Relaxed point defects in Sm2As4O9 (P-1)

Each is one defect in a periodic cell, named by the atoms that it adds and removes. Nearby atoms may have rearranged, and its site needn't be the most stable one. Unless it was free, the lattice is the bulk crystal's, which may come from another functional.

O in place of one Sm atom (As24O55Sm11, charge -4, atomic moments summing to 0.9 μB), loosely relaxed in r2SCAN:
90
Lattice="-2.5962 -5.6946 -9.23 -8.7206 7.3448 0.0192 0.4407 9.0043 -9.2181" pbc="T T T"
As -8.23 8.538 -17.616
O -8.557 8.903 -15.971
As -5.214 3.951 -15.794
As -5.579 7.144 -15.74
O -4.006 2.947 -15.157
O -4.571 5.669 -15.195
Sm -9.672 7.15 -14.902
O -6.326 3.906 -14.379
O -6.559 7.299 -14.286
O -8.166 11.169 -14.221
O -3.005 0.35 -13.729
O -8.722 5.287 -13.333
Sm -4.571 2.033 -13.151
O -9.085 8.388 -13.112
O -1.758 5.453 -13.038
Sm -6.961 9.461 -13.029
Sm -6.187 5.542 -12.769
Sm -8.083 12.881 -12.712
O -4.581 9.376 -12.633
O -4.226 4.236 -12.441
O -4.005 6.715 -12.399
O -6.133 11.607 -12.249
O -2.654 1.956 -11.873
As -3.339 8.408 -11.9
As -9.635 5.098 -11.82
As -2.978 5.26 -11.798
O -10.627 6.636 -11.771
O -5.028 0.185 -11.612
O -6.789 3.336 -11.65
As -9.938 8.42 -11.561
O -8.567 10.704 -11.624
O -6.84 7.627 -11.473
O -4.415 -1.957 -10.46
O -6.343 5.436 -10.312
O -8.243 12.791 -10.265
As -5.163 -0.34 -9.966
As -7.03 3.754 -9.993
As -8.763 11.052 -9.949
As -6.85 7.15 -9.821
As -8.675 14.527 -9.751
O -5.17 7.678 -9.411
O -7.243 10.29 -9.348
O -6.997 14.996 -9.305
O -5.593 2.977 -9.22
O -3.745 0.409 -9.118
O -3.568 -4.289 -9.01
As -3.99 3.53 -8.619
As -10.661 3.787 -8.646
As -5.722 10.877 -8.559
As -2.172 -0.249 -8.515
As -3.848 6.933 -8.437
O -2.741 -1.935 -8.232
O -6.325 12.547 -8.16
O -4.553 5.247 -8.139
O -0.091 6.201 -7.12
O -4.116 3.042 -6.956
O -10.434 3.458 -6.986
As -1.342 5.053 -7.028
O -6.019 10.346 -6.956
O -4.265 7.45 -6.856
O -2.282 0.12 -6.813
As -7.976 5.515 -6.564
As -0.775 2.109 -6.514
As -7.695 2.237 -6.483
O -4.64 -0.874 -6.183
O -6.596 6.473 -6.137
O -0.24 3.868 -6.04
O -7.04 4.011 -6.038
O -6.332 1.342 -5.811
O -8.216 8.564 -5.756
Sm -2.77 -2.241 -5.702
Sm -4.764 5.112 -5.685
O -2.414 5.376 -5.626
Sm -5.853 8.621 -5.45
Sm -4.023 1.231 -5.432
O -1.824 2.107 -5.062
O -9.032 5.613 -5.126
O -4.421 6.928 -4.182
O -2.683 -0.501 -4.1
O -4.117 3.418 -4.061
Sm -1.464 4.091 -3.708
Sm -9.18 7.768 -3.691
O -6.102 5.072 -3.365
O -6.787 7.734 -3.404
O -8.459 9.948 -3.158
As -5.213 3.592 -2.666
As -5.47 6.802 -2.748
O -2.073 1.402 -2.275
O -9.006 5.98 -2.226
As -2.384 2.046 -0.719

O in place of one As atom (As23O55Sm12, charge +1), loosely relaxed in r2SCAN:
90
Lattice="-2.5962 -5.6946 -9.23 -8.7206 7.3448 0.0192 0.4407 9.0043 -9.2181" pbc="T T T"
As -8.37 8.574 -17.674
O -1.694 4.768 -16.109
O -8.672 9.037 -16.032
As -5.668 7.14 -15.853
As -5.269 3.898 -15.785
O -2.391 0.718 -15.458
O -4.692 5.645 -15.343
O -3.957 3.034 -15.044
Sm -9.223 6.743 -14.898
Sm -10.37 10.164 -14.748
O -6.764 7.171 -14.456
O -6.262 3.828 -14.301
O -8.248 11.173 -14.277
O -9.059 8.507 -13.347
O -1.843 4.973 -13.212
O -8.619 5.076 -13.212
Sm -4.974 2.003 -13.117
O -4.137 6.829 -13.001
Sm -6.903 9.473 -12.979
Sm -6.049 5.594 -12.755
O -2.696 1.97 -12.744
Sm -8.017 12.89 -12.667
O -4.565 9.461 -12.642
O -10.705 6.677 -12.524
O -6.159 11.579 -12.234
As -3.48 8.21 -12.125
O -3.785 4.472 -12.049
O -2.507 4.841 -11.959
As -10.164 8.396 -11.948
As -9.753 5.209 -11.841
O -6.175 3.355 -11.641
O -8.554 10.594 -11.594
O -4.92 0.209 -11.546
O -6.758 7.61 -11.52
O -4.424 -1.954 -10.337
O -6.377 5.441 -10.31
O -8.332 12.732 -10.254
As -6.915 3.683 -10.101
As -8.934 11.015 -9.959
As -5.072 -0.288 -9.882
As -7.025 7.112 -9.866
As -0.112 7.109 -9.801
O -3.494 -4.412 -9.26
O -7.184 14.995 -9.296
O -3.537 0.36 -9.198
O -5.532 7.729 -9.076
O -7.538 10.318 -9.052
O -5.696 3.059 -8.954
As -4.002 3.594 -8.605
As -5.888 10.865 -8.583
As -10.707 3.603 -8.538
As -2.08 -0.391 -8.444
As -3.994 7.015 -8.446
O -2.695 -2.092 -8.111
O -4.533 5.295 -8.099
O -6.41 12.575 -8.1
O -4.001 3.122 -6.929
O -5.931 10.41 -6.901
O -2.3 0.044 -6.788
O -4.17 7.415 -6.761
As -1.136 5.392 -6.599
As -0.743 2.224 -6.489
As -7.599 2.311 -6.481
As -7.982 5.472 -6.496
O -4.768 -0.867 -6.207
O -6.622 6.452 -6.082
O -7.009 3.992 -5.877
O -0.188 3.951 -5.9
O -6.336 1.365 -5.772
Sm -2.933 -2.24 -5.667
Sm -4.738 5.136 -5.69
O -8.207 8.648 -5.724
Sm -4.001 1.258 -5.473
Sm -5.892 8.574 -5.416
O -2.239 5.553 -5.195
O -1.833 2.116 -5.072
O -9.076 5.543 -5.095
O -2.687 -0.493 -4.156
O -4.568 6.867 -4.093
O -4.156 3.458 -4.042
Sm -0.515 0.417 -3.71
Sm -1.649 3.857 -3.54
O -6.893 7.682 -3.358
O -6.204 5.031 -3.2
O -8.495 9.903 -3.036
As -5.638 6.723 -2.66
As -5.221 3.529 -2.617
O -2.207 1.553 -2.375
O -9.191 5.9 -2.242
As -2.403 2.016 -0.733

O in place of one As atom (As23O55Sm12, charge +3), loosely relaxed in r2SCAN:
90
Lattice="-2.5962 -5.6946 -9.23 -8.7206 7.3448 0.0192 0.4407 9.0043 -9.2181" pbc="T T T"
O -3.522 4.571 -18.165
As -8.705 8.624 -17.783
O -1.653 4.726 -16.254
O -8.574 9.149 -16.143
As -5.517 7.1 -15.686
As -5.19 4 -15.633
O -2.27 0.669 -15.324
O -3.933 2.978 -15.008
O -4.499 5.682 -14.993
Sm -9.121 6.682 -14.838
Sm -10.328 10.163 -14.801
O -6.632 7.188 -14.297
O -8.202 11.167 -14.339
O -6.181 3.899 -14.149
O -1.726 5.006 -13.364
O -8.979 8.504 -13.386
O -8.686 4.973 -13.219
Sm -4.9 2.05 -13.033
Sm -6.838 9.468 -13.028
O -2.62 1.948 -12.721
O -4.392 9.699 -12.728
Sm -7.966 12.906 -12.748
Sm -5.78 5.703 -12.562
O -10.645 6.638 -12.531
O -6.127 11.605 -12.389
O -3.711 4.495 -12.314
O -2.487 5.013 -12.166
As -3.231 8.633 -12.143
As -10.069 8.375 -11.984
As -9.785 5.111 -11.842
O -4.878 0.054 -11.576
O -3.865 7.203 -11.587
O -8.482 10.552 -11.621
O -6.036 3.428 -11.514
O -6.714 7.707 -11.482
O -4.776 -2.35 -10.572
O -6.491 5.524 -10.255
O -8.369 12.734 -10.319
As -5.42 -0.588 -10.06
As -6.959 3.746 -10.072
As -0.365 7.054 -9.954
As -8.996 11.024 -10.039
As -7.146 7.209 -9.867
As -2.368 10.812 -9.782
O -4.14 -0.033 -8.954
O -7.717 10.386 -8.941
O -5.821 3.256 -8.792
O -5.789 7.765 -8.847
O -7.789 14.957 -8.828
As -2.227 -3.927 -8.735
As -2.385 -0.42 -8.723
As -4.065 3.718 -8.71
As -6.023 10.913 -8.605
As -4.093 7.212 -8.48
O -2.661 -2.181 -8.295
O -4.413 5.431 -8.143
O -6.493 12.608 -8.033
O -3.868 3.211 -7.05
O -2.315 0.001 -7.04
O -5.89 10.437 -6.936
O -4.12 7.53 -6.771
As -7.573 2.309 -6.552
As -1.022 5.442 -6.636
As -7.843 5.494 -6.589
As -0.709 2.204 -6.523
O -4.648 -0.901 -5.957
O -6.531 6.455 -6.03
Sm -2.679 -2.205 -5.9
O -6.3 1.341 -5.897
O -0.197 3.927 -5.894
O -6.956 3.985 -5.944
O -8.143 8.648 -5.784
Sm -3.976 1.304 -5.744
Sm -4.615 5.197 -5.749
Sm -5.806 8.627 -5.445
O -2.179 5.621 -5.277
O -9.009 5.563 -5.224
O -1.799 2.003 -5.067
O -2.56 -0.62 -4.192
O -4.073 3.477 -4.141
O -4.47 6.906 -4.094
Sm -9.083 7.694 -3.812
Sm -1.592 3.924 -3.716
O -6.812 7.717 -3.392
O -6.133 5.047 -3.302
O -8.607 9.843 -2.978
As -5.176 3.524 -2.745
As -5.577 6.721 -2.712
O -8.976 5.923 -2.284
O -2.547 0.642 -1.989

O in place of one As atom (As23O55Sm12, charge -1), loosely relaxed in r2SCAN:
90
Lattice="-2.5962 -5.6946 -9.23 -8.7206 7.3448 0.0192 0.4407 9.0043 -9.2181" pbc="T T T"
As -8.397 8.582 -17.692
O -1.69 4.757 -16.112
O -8.654 9.024 -16.04
As -5.644 7.131 -15.855
As -5.25 3.909 -15.774
O -2.356 0.72 -15.45
O -4.671 5.635 -15.269
O -3.963 2.979 -15.078
Sm -9.18 6.75 -14.919
Sm -2.512 6.731 -14.747
Sm -10.373 10.189 -14.697
O -6.721 7.203 -14.435
O -6.264 3.824 -14.306
O -8.214 11.157 -14.31
O -1.888 4.901 -13.289
O -8.666 5.045 -13.303
O -9.024 8.478 -13.348
Sm -4.936 2.089 -13.03
Sm -6.855 9.458 -13.015
O -4.054 6.877 -12.866
O -2.674 1.874 -12.75
Sm -5.896 5.595 -12.749
O -4.557 9.502 -12.671
Sm -8.121 12.848 -12.672
O -10.68 6.645 -12.474
O -4.005 4.232 -12.304
O -6.203 11.602 -12.267
O -2.685 4.653 -12.033
As -3.44 8.302 -12.025
As -9.701 5.171 -11.868
As -10.125 8.362 -11.943
O -6.429 3.33 -11.652
O -8.554 10.581 -11.618
O -4.94 0.239 -11.51
O -6.747 7.618 -11.512
O -4.484 -1.92 -10.272
O -6.3 5.448 -10.3
O -8.387 12.719 -10.259
As -6.922 3.729 -10.047
As -8.961 10.979 -9.984
As -6.961 7.112 -9.862
As -5.06 -0.22 -9.832
As -0.166 7.097 -9.805
O -7.257 14.99 -9.252
O -3.469 0.373 -9.247
O -3.668 -4.355 -9.113
O -5.595 3.02 -9.057
O -5.441 7.746 -9.131
O -7.544 10.308 -9.079
As -3.946 3.601 -8.606
As -5.891 10.855 -8.617
As -10.796 3.629 -8.527
As -2.038 -0.393 -8.431
As -3.943 7.01 -8.433
O -4.521 5.292 -8.113
O -6.408 12.567 -8.127
O -2.701 -2.062 -8.033
O -3.99 3.13 -6.931
O -5.924 10.391 -6.94
O -2.261 0.147 -6.812
O -4.186 7.395 -6.758
As -1.111 5.399 -6.563
As -0.742 2.248 -6.479
As -7.581 2.307 -6.519
As -7.985 5.469 -6.501
O -4.736 -0.867 -6.259
O -6.626 6.455 -6.092
O -6.99 3.993 -5.929
O -0.143 3.963 -5.887
O -6.311 1.368 -5.815
Sm -4.726 5.146 -5.689
O -8.211 8.653 -5.719
Sm -3.986 1.232 -5.468
Sm -5.876 8.582 -5.406
O -2.212 5.555 -5.164
O -1.824 2.164 -5.057
O -9.069 5.527 -5.087
O -2.672 -0.433 -4.139
O -4.555 6.867 -4.097
O -4.17 3.48 -4.042
Sm -0.526 0.43 -3.719
Sm -1.638 3.878 -3.484
O -6.893 7.689 -3.373
O -6.236 5.046 -3.225
O -8.489 9.89 -2.977
As -5.634 6.729 -2.676
As -5.264 3.549 -2.64
O -2.167 1.647 -2.377
O -9.211 5.907 -2.237
As -2.501 2.051 -0.736

O in place of one As atom (As23O55Sm12, charge -3), loosely relaxed in r2SCAN:
90
Lattice="-2.5962 -5.6946 -9.23 -8.7206 7.3448 0.0192 0.4407 9.0043 -9.2181" pbc="T T T"
As -8.38 8.651 -17.669
O -8.775 9.035 -16.03
O -2.088 4.604 -15.888
As -5.647 7.062 -15.731
As -5.288 3.877 -15.587
O -2.481 0.815 -15.469
O -4.765 5.607 -14.96
Sm -9.335 6.84 -14.984
O -4.15 2.866 -14.785
Sm -1.77 2.931 -14.648
O -6.741 7.271 -14.339
O -6.461 3.789 -14.241
O -8.246 11.16 -14.226
O -8.712 5.142 -13.315
O -9.095 8.428 -13.301
O -1.854 5.109 -13.044
Sm -6.945 9.416 -12.932
Sm -5.052 2.041 -12.786
Sm -6.217 5.535 -12.693
O -4.629 9.282 -12.646
O -2.713 1.959 -12.516
Sm -8.202 12.835 -12.486
O -2.068 -0.675 -12.367
O -3.991 6.665 -12.349
O -4.344 4.204 -12.24
O -6.232 11.539 -12.183
As -9.846 5.232 -12.012
As -3.345 8.361 -11.927
As -10.086 8.465 -11.814
As -3.019 5.198 -11.72
O -6.8 3.293 -11.565
O -8.697 10.431 -11.594
O -6.879 7.551 -11.453
O -5.049 0.045 -11.394
O -9.051 5.273 -10.573
O -4.019 -2.101 -10.328
O -6.232 5.408 -10.234
O -8.494 12.605 -10.212
As -6.946 3.743 -9.895
As -8.845 10.945 -9.895
As -6.913 7.065 -9.784
As -0.099 7.92 -9.773
As -4.792 -0.507 -9.743
O -3.274 0.355 -9.42
O -5.376 2.96 -9.315
O -5.273 7.695 -9.284
O -7.204 10.247 -9.348
As -5.762 10.908 -8.573
As -1.811 -0.283 -8.464
As -3.873 3.545 -8.549
As -3.88 6.977 -8.408
O -6.404 12.609 -8.176
O -4.467 5.253 -8.081
O -2.345 -1.817 -7.968
O -2.184 0.547 -6.887
O -4.118 3.063 -6.891
O -6.035 10.439 -6.906
O -4.262 7.427 -6.779
As -0.94 2.08 -6.543
As -8.003 5.411 -6.508
As -1.189 5.39 -6.486
As -7.636 2.26 -6.442
O -4.698 -0.95 -6.24
O -6.631 6.406 -6.116
O -6.976 3.943 -5.962
Sm -2.792 -2.46 -5.859
O -8.358 8.524 -5.789
O -6.37 1.294 -5.737
O -0.215 4.076 -5.706
Sm -4.755 5.113 -5.664
Sm -5.994 8.537 -5.463
Sm -4.054 1.17 -5.424
O -9.067 5.48 -5.088
O -2.324 5.6 -5.092
O -1.911 2.14 -5.044
O -2.732 -0.554 -4.141
O -4.615 6.844 -4.067
O -4.266 3.427 -4.049
Sm -0.582 0.392 -3.701
Sm -1.706 3.874 -3.547
O -6.965 7.65 -3.443
O -6.294 5.009 -3.228
O -8.514 9.865 -3.103
As -5.723 6.725 -2.666
As -5.313 3.541 -2.614
O -2.382 1.72 -2.491
O -9.22 5.898 -2.244
O -0.526 0.759 -0.997
As -1.974 1.836 -0.801
O -7.484 6.14 -0.221

O in place of one As atom (As23O55Sm12, charge -5), loosely relaxed in r2SCAN:
90
Lattice="-2.5962 -5.6946 -9.23 -8.7206 7.3448 0.0192 0.4407 9.0043 -9.2181" pbc="T T T"
O -8.522 9.393 -16.26
O -2.459 4.579 -16.236
As -5.598 7.094 -15.788
As -5.291 3.906 -15.573
O -2.336 0.877 -15.526
Sm -9.212 6.815 -15.076
O -4.751 5.629 -14.979
O -4.081 2.919 -14.844
Sm -1.664 3.012 -14.761
O -6.719 7.321 -14.42
O -6.397 3.747 -14.167
O -8.13 11.166 -14.167
O -9.072 8.538 -13.452
O -8.622 5.201 -13.253
O -1.932 5.047 -13.218
Sm -5.013 2.027 -12.868
Sm -6.898 9.475 -12.936
Sm -6.234 5.635 -12.702
O -4.567 9.246 -12.691
O -2.676 2.007 -12.638
O -10.726 6.723 -12.465
Sm -8.066 12.865 -12.488
O -3.946 6.652 -12.363
O -4.421 4.18 -12.195
O -6.124 11.501 -12.059
As -3.282 8.347 -11.967
As -10.072 8.44 -11.967
As -9.784 5.225 -11.896
As -3.01 5.129 -11.811
O -8.607 10.547 -11.621
O -4.997 0.067 -11.493
O -6.934 7.672 -11.532
O -6.976 2.645 -11.26
O -6.496 5.416 -10.479
O -4.026 -2.07 -10.428
O -8.467 12.697 -10.229
As -6.975 6.981 -9.902
As -8.918 11.039 -9.938
As -4.832 -0.489 -9.841
As 0.035 8.058 -9.833
O -9.996 0.949 -9.536
As -7.361 2.839 -9.479
O -3.341 0.388 -9.446
O -5.321 7.632 -9.342
O -7.489 10.274 -9.101
O -5.636 2.554 -8.912
As -8.495 0.285 -8.74
As -4.134 3.48 -8.589
As -5.878 10.927 -8.57
As -1.869 -0.282 -8.527
As -3.99 6.842 -8.482
O -2.425 -1.821 -8.068
O -4.753 5.176 -8.135
O -6.332 12.532 -8.077
O -2.163 0.501 -6.933
O -3.989 3.11 -6.892
O -5.917 10.342 -6.879
O -4.247 7.355 -6.842
O -10.187 3.222 -6.742
As -0.871 2.131 -6.625
As -1.092 5.506 -6.581
As -7.998 5.446 -6.53
As -7.601 2.272 -6.446
O -4.654 -0.92 -6.253
O -6.645 6.459 -6.111
O -6.968 4.014 -5.973
Sm -2.713 -2.386 -5.893
O -0.176 4.106 -5.878
O -8.302 8.568 -5.873
O -6.283 1.359 -5.738
Sm -4.811 5.109 -5.656
Sm -5.953 8.553 -5.49
Sm -3.995 1.21 -5.431
O -2.204 5.68 -5.162
O -1.846 2.161 -5.135
O -9.054 5.54 -5.095
O -2.664 -0.574 -4.182
O -4.197 3.403 -4.126
O -4.562 6.847 -4.13
Sm -0.489 0.456 -3.76
Sm -1.62 3.917 -3.672
O -6.262 4.91 -3.455
O -6.846 7.778 -3.401
O -8.47 9.954 -3.317
As -5.245 3.618 -2.675
As -5.588 6.82 -2.655
O -2.409 1.773 -2.63
O -9.086 5.976 -2.296
O -0.564 0.883 -1.132
As -2.037 1.89 -0.935

O in place of one As atom (As23O55Sm12, charge +2, atomic moments summing to 0.9 μB), loosely relaxed in r2SCAN:
90
Lattice="-2.5962 -5.6946 -9.23 -8.7206 7.3448 0.0192 0.4407 9.0043 -9.2181" pbc="T T T"
O -3.522 4.576 -18.163
As -8.67 8.612 -17.761
O -1.66 4.723 -16.247
O -8.589 9.078 -16.097
As -5.512 7.107 -15.681
As -5.191 4.005 -15.634
O -2.3 0.663 -15.338
O -3.933 2.984 -15.011
O -4.496 5.682 -14.994
Sm -9.137 6.697 -14.862
Sm -10.328 10.145 -14.804
O -6.636 7.187 -14.301
O -8.196 11.165 -14.339
O -6.182 3.905 -14.151
O -1.718 5.035 -13.357
O -8.994 8.504 -13.383
O -8.686 4.989 -13.227
Sm -4.902 2.039 -13.056
Sm -6.852 9.48 -13.035
O -2.627 1.969 -12.716
O -4.395 9.696 -12.726
Sm -7.941 12.904 -12.746
Sm -5.808 5.719 -12.565
O -10.67 6.639 -12.537
O -6.112 11.601 -12.353
O -3.678 4.498 -12.286
O -2.468 5.022 -12.162
As -3.236 8.627 -12.145
As -10.082 8.38 -11.973
As -9.788 5.129 -11.847
O -4.875 0.051 -11.573
O -3.877 7.193 -11.607
O -8.474 10.578 -11.637
O -6.009 3.439 -11.531
O -6.743 7.7 -11.486
O -4.775 -2.356 -10.573
O -6.494 5.522 -10.261
O -8.365 12.737 -10.315
As -5.421 -0.592 -10.058
As -6.938 3.736 -10.084
As -8.998 11.02 -10.047
As -0.341 7.059 -9.946
As -7.16 7.207 -9.859
As -2.371 10.809 -9.781
O -4.142 -0.052 -8.943
O -5.789 7.761 -8.853
O -7.721 10.37 -8.946
O -5.785 3.253 -8.812
O -7.755 14.96 -8.831
As -2.221 -3.935 -8.73
As -2.378 -0.414 -8.723
As -4.042 3.739 -8.708
As -6.024 10.891 -8.617
As -4.09 7.228 -8.483
O -2.64 -2.184 -8.299
O -4.41 5.442 -8.135
O -6.49 12.587 -8.055
O -2.326 0 -7.036
O -3.858 3.219 -7.049
O -5.903 10.429 -6.939
O -4.127 7.55 -6.774
As -7.578 2.311 -6.572
As -1.05 5.437 -6.648
As -7.844 5.474 -6.593
As -0.719 2.2 -6.526
O -6.542 6.462 -6.046
Sm -2.672 -2.196 -5.903
O -4.644 -0.9 -5.931
O -6.303 1.342 -5.894
O -0.216 3.921 -5.905
O -6.947 3.993 -5.919
O -8.149 8.652 -5.784
Sm -3.991 1.315 -5.74
Sm -4.636 5.197 -5.744
Sm -5.815 8.634 -5.451
O -2.197 5.618 -5.274
O -9.015 5.56 -5.226
O -1.805 1.997 -5.066
O -2.555 -0.624 -4.183
O -4.077 3.476 -4.153
O -4.474 6.904 -4.099
Sm -9.077 7.691 -3.813
Sm -1.587 3.92 -3.724
O -6.812 7.714 -3.398
O -6.128 5.049 -3.271
O -8.604 9.842 -2.984
As -5.157 3.526 -2.731
As -5.571 6.733 -2.699
O -8.961 5.926 -2.284
O -2.558 0.63 -1.98

O in place of one As atom (As23O55Sm12, charge -2, atomic moments summing to 0.8 μB), loosely relaxed in r2SCAN:
90
Lattice="-2.5962 -5.6946 -9.23 -8.7206 7.3448 0.0192 0.4407 9.0043 -9.2181" pbc="T T T"
As -8.365 8.653 -17.669
O -8.807 9.031 -16.039
O -2.06 4.61 -15.892
As -5.641 7.062 -15.746
As -5.289 3.857 -15.604
O -2.481 0.716 -15.381
O -4.766 5.596 -14.986
Sm -9.278 6.831 -14.985
O -4.14 2.835 -14.82
Sm -1.766 2.917 -14.66
O -6.758 7.251 -14.364
O -6.434 3.765 -14.236
O -8.258 11.157 -14.194
O -8.713 5.097 -13.33
O -9.081 8.447 -13.326
O -1.847 5.085 -13.029
Sm -6.941 9.409 -12.914
Sm -5.039 2.049 -12.787
Sm -6.212 5.529 -12.701
O -2.083 -0.699 -12.553
O -4.628 9.293 -12.647
O -2.699 1.978 -12.524
Sm -8.22 12.832 -12.462
O -3.967 6.667 -12.406
O -4.343 4.204 -12.244
O -6.256 11.539 -12.157
As -9.879 5.233 -12.06
As -3.339 8.365 -11.948
As -10.08 8.455 -11.845
As -3.024 5.202 -11.717
O -6.798 3.281 -11.571
O -6.864 7.54 -11.465
O -8.727 10.344 -11.535
O -5.055 0.047 -11.358
O -8.81 14.885 -11.425
O -9.143 5.331 -10.595
O -4.005 -2.099 -10.271
O -6.253 5.396 -10.246
O -8.532 12.551 -10.191
As -6.959 3.732 -9.903
As -6.903 7.063 -9.792
As -8.813 10.886 -9.841
As -4.737 -0.472 -9.704
As -0.087 7.919 -9.737
O -3.178 0.363 -9.516
O -7.144 10.238 -9.361
O -5.402 2.948 -9.295
O -5.258 7.681 -9.301
As -5.71 10.907 -8.574
As -1.73 -0.207 -8.528
As -3.9 3.548 -8.542
As -3.879 6.958 -8.412
O -6.369 12.604 -8.182
O -4.496 5.247 -8.082
O -2.32 -1.633 -7.829
O -2.149 0.82 -7.043
O -4.13 3.076 -6.876
O -5.99 10.438 -6.908
O -4.255 7.407 -6.778
As -8.028 5.416 -6.485
As -1.253 5.441 -6.541
As -0.925 2.16 -6.429
As -7.66 2.268 -6.419
O -4.703 -0.943 -6.215
O -6.653 6.418 -6.114
O -0.269 3.94 -5.982
O -6.999 3.949 -5.935
Sm -2.82 -2.489 -5.804
O -8.341 8.57 -5.815
O -6.385 1.303 -5.725
Sm -4.794 5.101 -5.658
Sm -5.954 8.534 -5.463
Sm -4.092 1.183 -5.425
O -2.306 5.524 -5.097
O -1.925 2.156 -4.998
O -9.071 5.502 -5.049
O -2.724 -0.51 -4.167
O -4.602 6.832 -4.068
O -4.281 3.414 -4.028
Sm -0.573 0.365 -3.647
Sm -1.775 3.868 -3.45
O -6.957 7.654 -3.448
O -6.3 5.011 -3.229
O -8.556 9.862 -3.129
As -5.715 6.726 -2.667
As -5.336 3.545 -2.595
O -2.398 1.723 -2.431
O -0.516 0.75 -0.987
As -1.96 1.826 -0.748
O -7.469 6.114 -0.244

O in place of one As atom (As23O55Sm12, charge -4, atomic moments summing to 0.6 μB), loosely relaxed in r2SCAN:
90
Lattice="-2.5962 -5.6946 -9.23 -8.7206 7.3448 0.0192 0.4407 9.0043 -9.2181" pbc="T T T"
As -8.3 8.513 -17.758
O -8.798 8.965 -16.155
O -1.962 4.666 -15.989
As -5.613 7.101 -15.757
As -5.35 3.937 -15.671
O -2.501 0.76 -15.477
O -4.733 5.618 -15.063
Sm -9.325 6.803 -15.062
O -4.142 2.925 -14.974
Sm -1.762 2.933 -14.811
O -6.718 7.247 -14.352
O -6.457 3.837 -14.256
O -8.233 11.064 -14.321
O -8.802 5.133 -13.371
O -9.085 8.366 -13.346
O -1.869 5.09 -13.155
Sm -6.926 9.37 -12.975
Sm -5.048 2.108 -12.938
O -2.684 2.044 -12.678
Sm -6.218 5.547 -12.668
O -4.61 9.299 -12.613
Sm -8.218 12.767 -12.621
O -2.154 -0.637 -12.361
O -3.979 6.671 -12.364
O -4.345 4.224 -12.276
O -6.246 11.525 -12.3
As -9.86 5.319 -12.017
As -3.332 8.364 -11.891
As -10.125 8.513 -11.9
As -2.988 5.197 -11.798
O -8.688 10.386 -11.662
O -6.782 3.345 -11.578
O -8.837 14.72 -11.577
O -5.029 0.42 -11.432
O -6.813 7.576 -11.448
O -8.915 5.476 -10.676
O -8.403 12.528 -10.296
O -6.22 5.436 -10.197
O -4.907 -1.714 -10.113
As -8.78 10.882 -9.953
As -6.985 3.781 -9.91
As -0.038 7.607 -9.851
As -6.933 7.089 -9.781
As -5.127 -0.028 -9.706
O -6.944 14.845 -9.627
O -7.132 10.169 -9.466
O -3.468 0.556 -9.216
O -5.48 3.011 -9.193
O -5.319 7.71 -9.175
As -5.703 10.769 -8.601
As -3.917 3.545 -8.517
As -1.947 -0.117 -8.442
As -3.898 6.961 -8.367
O -6.317 12.479 -8.221
O -2.337 -1.741 -8.093
O -4.493 5.249 -8.019
O -6.067 10.33 -6.948
O -4.097 3.065 -6.848
O -2.205 0.48 -6.742
O -4.229 7.4 -6.724
As -7.967 5.361 -6.572
As -7.58 2.204 -6.504
As -0.909 2.153 -6.374
As -1.212 5.322 -6.447
O -4.666 -0.937 -6.199
O -6.638 6.383 -6.099
Sm -2.721 -2.394 -5.965
O -6.956 3.893 -5.97
O -6.333 1.243 -5.771
O -0.136 4.016 -5.789
Sm -4.746 5.091 -5.603
O -8.341 8.589 -5.611
Sm -4.007 1.179 -5.384
Sm -6 8.518 -5.426
O -9.081 5.395 -5.205
O -2.291 5.52 -5.024
O -1.897 2.224 -4.888
O -2.703 -0.514 -4.086
O -4.63 6.878 -4.088
O -4.228 3.437 -3.91
Sm -0.582 0.439 -3.52
O -6.952 7.661 -3.379
O -6.28 5.016 -3.274
Sm -1.852 3.896 -3.157
O -8.541 9.926 -2.821
As -5.697 6.715 -2.655
As -5.39 3.533 -2.561
O -2.203 1.69 -2.214
O -0.358 0.38 -0.976
As -1.601 1.687 -0.522
